Relaxed crystal structures

Ta3WSe8 (Cm), relaxed in r2SCAN+rVV10:
{"group": "Cm", "cell": {"a": 13.107, "b": 3.414, "c": 11.818, "beta": 98.62}, "sites": [["Ta", "2a", 0, 0, 0], ["Ta", "2a", 0.0018, 0, 0.4786], ["Ta", "2a", 0.5003, 0, 0.744], ["W", "2a", 0.5012, 0, 0.2454], ["Se", "2a", 0.1324, 0, 0.3418], ["Se", "2a", 0.1287, 0, 0.8505], ["Se", "2a", 0.3715, 0, 0.0597], ["Se", "2a", 0.3758, 0, 0.5532], ["Se", "2a", 0.627, 0, 0.596], ["Se", "2a", 0.6291, 0, 0.1014], ["Se", "2a", 0.8719, 0, 0.8074], ["Se", "2a", 0.8708, 0, 0.2989]]}

Ta3WS8 (Cm), relaxed in r2SCAN+rVV10:
{"group": "Cm", "cell": {"a": 12.41, "b": 3.288, "c": 11.4, "beta": 98.78}, "sites": [["Ta", "2a", 0, 0, 0], ["Ta", "2a", 0.0009, 0, 0.4856], ["Ta", "2a", 0.5001, 0, 0.7422], ["W", "2a", 0.5007, 0, 0.2431], ["S", "2a", 0.1275, 0, 0.3426], ["S", "2a", 0.1266, 0, 0.8502], ["S", "2a", 0.3732, 0, 0.0596], ["S", "2a", 0.3746, 0, 0.5537], ["S", "2a", 0.627, 0, 0.5962], ["S", "2a", 0.6274, 0, 0.1013], ["S", "2a", 0.8739, 0, 0.808], ["S", "2a", 0.8742, 0, 0.3008]]}

Ta3WS8 (Ama2), relaxed in r2SCAN+rVV10:
{"group": "Ama2", "cell": {"a": 12.438, "b": 45.863, "c": 3.275}, "sites": [["Ta", "4b", 0.25, 0.9967, 0], ["W", "4b", 0.25, 0.0572, 0.5502], ["Ta", "4b", 0.25, 0.1179, 0.1109], ["Ta", "4b", 0.25, 0.1817, 0.6838], ["Ta", "4b", 0.25, 0.2461, 0.2546], ["W", "4b", 0.25, 0.307, 0.8025], ["Ta", "4b", 0.25, 0.3669, 0.3578], ["Ta", "4b", 0.25, 0.4321, 0.9302], ["S", "8c", 0.1245, 0.0169, 0.5114], ["S", "8c", 0.1255, 0.0771, 0.061], ["S", "8c", 0.1255, 0.1401, 0.6247], ["S", "8c", 0.1255, 0.2035, 0.198], ["S", "8c", 0.1248, 0.2663, 0.7665], ["S", "8c", 0.1244, 0.3265, 0.3127], ["S", "8c", 0.1266, 0.3902, 0.8718], ["S", "8c", 0.1255, 0.454, 0.4442]]}

Ta3WS8 (Pma2), relaxed in r2SCAN+rVV10:
{"group": "Pma2", "cell": {"a": 12.438, "b": 34.511, "c": 3.267}, "sites": [["Ta", "2c", 0.25, 0.9952, 0], ["W", "2c", 0.25, 0.0759, 0.565], ["Ta", "2c", 0.25, 0.1569, 0.1441], ["Ta", "2c", 0.25, 0.242, 0.7384], ["Ta", "2c", 0.25, 0.3281, 0.3322], ["W", "2c", 0.25, 0.4099, 0.8935], ["Ta", "2c", 0.25, 0.4885, 0.4654], ["Ta", "2c", 0.25, 0.5763, 0.0747], ["Ta", "2c", 0.25, 0.6616, 0.6737], ["W", "2c", 0.25, 0.7429, 0.2378], ["Ta", "2c", 0.25, 0.8214, 0.8061], ["Ta", "2c", 0.25, 0.9093, 0.4069], ["S", "4d", 0.1245, 0.0223, 0.5147], ["S", "4d", 0.1257, 0.1026, 0.0793], ["S", "4d", 0.1256, 0.1866, 0.6617], ["S", "4d", 0.1257, 0.2714, 0.2568], ["S", "4d", 0.125, 0.3556, 0.8482], ["S", "4d", 0.1236, 0.4356, 0.4059], ["S", "4d", 0.1274, 0.5206, 0.9852], ["S", "4d", 0.1254, 0.6051, 0.5935], ["S", "4d", 0.1249, 0.6888, 0.19], ["S", "4d", 0.1235, 0.7684, 0.7502], ["S", "4d", 0.1274, 0.8534, 0.3252], ["S", "4d", 0.1255, 0.9384, 0.9251]]}

Nb3WS8 (Pm), relaxed in r2SCAN+rVV10:
{"group": "Pm", "cell": {"a": 3.285, "b": 12.363, "c": 23.107, "beta": 94.05}, "sites": [["Nb", "1a", 0, 0, 0], ["Nb", "1a", 0.0011, 0, 0.5], ["Nb", "1a", 0.0114, 0, 0.7425], ["Nb", "1a", 0.018, 0, 0.2438], ["Nb", "1a", 0.506, 0, 0.8717], ["Nb", "1a", 0.5109, 0, 0.3728], ["Nb", "1b", 0.1722, 0.5, 0.9738], ["Nb", "1b", 0.3055, 0.5, 0.6007], ["Nb", "1b", 0.4416, 0.5, 0.2288], ["Nb", "1b", 0.6743, 0.5, 0.4728], ["Nb", "1b", 0.8063, 0.5, 0.1005], ["Nb", "1b", 0.9382, 0.5, 0.73], ["W", "1a", 0.4987, 0, 0.6221], ["W", "1a", 0.5017, 0, 0.1228], ["W", "1b", 0.0466, 0.5, 0.3489], ["W", "1b", 0.5426, 0.5, 0.8504], ["S", "2c", 0.003, 0.1253, 0.3291], ["S", "2c", 0.0742, 0.3761, 0.8906], ["S", "2c", 0.2075, 0.3743, 0.5167], ["S", "2c", 0.3417, 0.3746, 0.1438], ["S", "2c", 0.4694, 0.3736, 0.7707], ["S", "2c", 0.4899, 0.1253, 0.9552], ["S", "2c", 0.4921, 0.1256, 0.456], ["S", "2c", 0.5025, 0.1263, 0.7017], ["S", "2c", 0.5092, 0.1261, 0.203], ["S", "2c", 0.5787, 0.3761, 0.3891], ["S", "2c", 0.7054, 0.3741, 0.0171], ["S", "2c", 0.8409, 0.3748, 0.6447], ["S", "2c", 0.9731, 0.3737, 0.2692], ["S", "2c", 0.9894, 0.1245, 0.5824], ["S", "2c", 0.9924, 0.1245, 0.083], ["S", "2c", 0.9979, 0.1253, 0.8275]]}

Ta3MoS8 (Pma2), relaxed in r2SCAN+rVV10:
{"group": "Pma2", "cell": {"a": 12.442, "b": 34.508, "c": 3.268}, "sites": [["Ta", "2c", 0.25, 0.9952, 0.003], ["Mo", "2c", 0.25, 0.0769, 0.5687], ["Ta", "2c", 0.25, 0.1547, 0.1405], ["Ta", "2c", 0.25, 0.2427, 0.7426], ["Ta", "2c", 0.25, 0.3282, 0.3385], ["Mo", "2c", 0.25, 0.4102, 0.9019], ["Ta", "2c", 0.25, 0.4883, 0.4744], ["Ta", "2c", 0.25, 0.5764, 0.0787], ["Ta", "2c", 0.25, 0.6617, 0.6768], ["Mo", "2c", 0.25, 0.7433, 0.244], ["Ta", "2c", 0.25, 0.8212, 0.8134], ["Ta", "2c", 0.25, 0.9097, 0.4094], ["S", "4d", 0.125, 0.0226, 0.518], ["S", "4d", 0.1234, 0.1025, 0.0822], ["S", "4d", 0.1277, 0.1869, 0.6591], ["S", "4d", 0.1253, 0.2715, 0.2615], ["S", "4d", 0.125, 0.3556, 0.8536], ["S", "4d", 0.1234, 0.436, 0.4158], ["S", "4d", 0.1276, 0.5207, 0.9928], ["S", "4d", 0.1254, 0.6052, 0.5978], ["S", "4d", 0.1251, 0.6889, 0.1925], ["S", "4d", 0.1232, 0.7689, 0.758], ["S", "4d", 0.1277, 0.8537, 0.3317], ["S", "4d", 0.1254, 0.9386, 0.9278]]}

Ta3MoS8 (Pm), relaxed in r2SCAN+rVV10:
{"group": "Pm", "cell": {"a": 3.27, "b": 12.409, "c": 34.508, "beta": 90.02}, "sites": [["Ta", "1a", 0.006, 0, 0.995], ["Mo", "1a", 0.5688, 0, 0.0768], ["Ta", "1a", 0.1418, 0, 0.1553], ["Ta", "1a", 0.7439, 0, 0.2427], ["Ta", "1a", 0.3411, 0, 0.3282], ["Mo", "1a", 0.9074, 0, 0.4098], ["Ta", "1a", 0.4807, 0, 0.4882], ["Ta", "1a", 0.0823, 0, 0.5762], ["Ta", "1a", 0.681, 0, 0.6618], ["Mo", "1a", 0.2512, 0, 0.7432], ["Ta", "1a", 0.8229, 0, 0.8214], ["Ta", "1a", 0.4174, 0, 0.9091], ["Ta", "1b", 1.0371, 0.5, 0.1191], ["Mo", "1b", 0.476, 0.5, 0.2015], ["Ta", "1b", 0.9058, 0.5, 0.2796], ["Ta", "1b", 0.3027, 0.5, 0.3678], ["Ta", "1b", 0.6995, 0.5, 0.4533], ["Mo", "1b", 0.1287, 0.5, 0.5348], ["Ta", "1b", 0.5558, 0.5, 0.613], ["Ta", "1b", 0.9576, 0.5, 0.7009], ["Ta", "1b", 0.3664, 0.5, 0.7869], ["Mo", "1b", 0.8013, 0.5, 0.8684], ["Ta", "1b", 0.2303, 0.5, 0.9469], ["Ta", "1b", 0.6235, 0.5, 0.0353], ["S", "2c", 0.5206, 0.1252, 0.0223], ["S", "2c", 0.083, 0.1264, 0.1028], ["S", "2c", 0.6592, 0.1229, 0.1871], ["S", "2c", 0.2621, 0.125, 0.2715], ["S", "2c", 0.8567, 0.1252, 0.3553], ["S", "2c", 0.4217, 0.1268, 0.4356], ["S", "2c", 0.9996, 0.1228, 0.5204], ["S", "2c", 0.601, 0.125, 0.6052], ["S", "2c", 0.1971, 0.1252, 0.689], ["S", "2c", 0.766, 0.1268, 0.7689], ["S", "2c", 0.3402, 0.1228, 0.8532], ["S", "2c", 0.9347, 0.125, 0.9381], ["S", "2c", 0.5214, 0.3754, 0.1468], ["S", "2c", 0.9632, 0.373, 0.2271], ["S", "2c", 0.3872, 0.3774, 0.312], ["S", "2c", 0.7829, 0.3751, 0.3967], ["S", "2c", 0.1834, 0.3747, 0.4805], ["S", "2c", 0.6137, 0.3732, 0.5605], ["S", "2c", 0.0383, 0.3771, 0.645], ["S", "2c", 0.4392, 0.3752, 0.73], ["S", "2c", 0.8517, 0.3747, 0.8141], ["S", "2c", 0.2878, 0.3737, 0.8944], ["S", "2c", 0.7096, 0.3776, 0.9789], ["S", "2c", 0.11, 0.3744, 0.0626]]}

Ta3MoS8 (Ama2), relaxed in r2SCAN+rVV10:
{"group": "Ama2", "cell": {"a": 12.422, "b": 45.861, "c": 3.278}, "sites": [["Ta", "4b", 0.25, 0.9966, 0], ["Mo", "4b", 0.25, 0.0575, 0.5519], ["Ta", "4b", 0.25, 0.1177, 0.113], ["Ta", "4b", 0.25, 0.1817, 0.6844], ["Ta", "4b", 0.25, 0.2461, 0.2546], ["Mo", "4b", 0.25, 0.3073, 0.8044], ["Ta", "4b", 0.25, 0.3662, 0.359], ["Ta", "4b", 0.25, 0.4324, 0.9313], ["S", "8c", 0.1246, 0.0169, 0.5108], ["S", "8c", 0.1252, 0.0773, 0.0638], ["S", "8c", 0.1256, 0.1401, 0.6259], ["S", "8c", 0.1254, 0.2035, 0.1981], ["S", "8c", 0.125, 0.2664, 0.7663], ["S", "8c", 0.1233, 0.3266, 0.3155], ["S", "8c", 0.1273, 0.3903, 0.8727], ["S", "8c", 0.1251, 0.454, 0.4447]]}

Ta3MoS8 (Cm), relaxed in r2SCAN+rVV10:
{"group": "Cm", "cell": {"a": 12.404, "b": 3.289, "c": 11.393, "beta": 98.75}, "sites": [["Ta", "2a", 0, 0, 0], ["Ta", "2a", 0.0014, 0, 0.4804], ["Ta", "2a", 0.5002, 0, 0.7438], ["Mo", "2a", 0.5009, 0, 0.2451], ["S", "2a", 0.1298, 0, 0.3427], ["S", "2a", 0.1271, 0, 0.8502], ["S", "2a", 0.3733, 0, 0.0602], ["S", "2a", 0.3764, 0, 0.5545], ["S", "2a", 0.6259, 0, 0.5966], ["S", "2a", 0.6273, 0, 0.1014], ["S", "2a", 0.8734, 0, 0.8079], ["S", "2a", 0.8727, 0, 0.3007]]}
